Relaxed structures: Fm-3m Co2MnSi(110) on Pnma GdGaO3(001)

2 cells of Co2MnSi(110) on 1 of GdGaO3(001), with [001] along [100]; the film is strained by −0.8% and −3.9% in the plane and +2.5% along its normal. The learned potential PET-MAD placed the film on the substrate, for up to three pairs of terminations. DFT then relaxed up to 6 Å on each side of the interface, with the rest of the substrate held and the rest of the film rigid, and the same atoms of each slab alone.

The strained slab of Fm-3m Co2MnSi(110) alone (24 Co, 12 Mn and 12 Si atoms), relaxed in r2SCAN+rVV10:
48
Lattice="5.5285 0 0 0 7.5784 0 0 0 24" pbc="T T F"
Mn 3.731 3.781 6.943
Mn 3.731 7.57 6.943
Co 2.268 1.886 7.054
Co 5.194 1.886 7.054
Si 0.966 3.781 7.121
Co 2.268 5.676 7.054
Co 5.194 5.676 7.054
Si 0.966 7.57 7.121
Mn 0.966 1.886 9.047
Si 3.731 1.887 8.988
Co 2.377 3.781 9.035
Co 5.084 3.781 9.035
Mn 0.966 5.676 9.047
Si 3.731 5.676 8.988
Co 2.377 7.57 9.035
Co 5.084 7.57 9.035
Co 2.338 1.887 11.021
Co 5.123 1.887 11.021
Si 0.966 3.781 11.014
Mn 3.731 3.781 11.027
Co 2.338 5.676 11.021
Co 5.123 5.676 11.021
Si 0.966 7.57 11.014
Mn 3.731 7.57 11.027
Mn 0.966 1.886 13.01
Si 3.731 1.886 13.01
Co 2.349 3.781 13.01
Co 5.113 3.781 13.01
Mn 0.966 5.676 13.01
Si 3.731 5.676 13.01
Co 2.349 7.57 13.01
Co 5.113 7.57 13.01
Co 2.349 1.886 15.031
Co 5.113 1.886 15.031
Si 0.966 3.781 15.031
Mn 3.731 3.781 15.031
Co 2.349 5.676 15.031
Co 5.113 5.676 15.031
Si 0.966 7.57 15.031
Mn 3.731 7.57 15.031
Mn 0.966 1.886 17.052
Si 3.731 1.886 17.052
Co 2.349 3.781 17.052
Co 5.113 3.781 17.052
Mn 0.966 5.676 17.052
Si 3.731 5.676 17.052
Co 2.349 7.57 17.052
Co 5.113 7.57 17.052
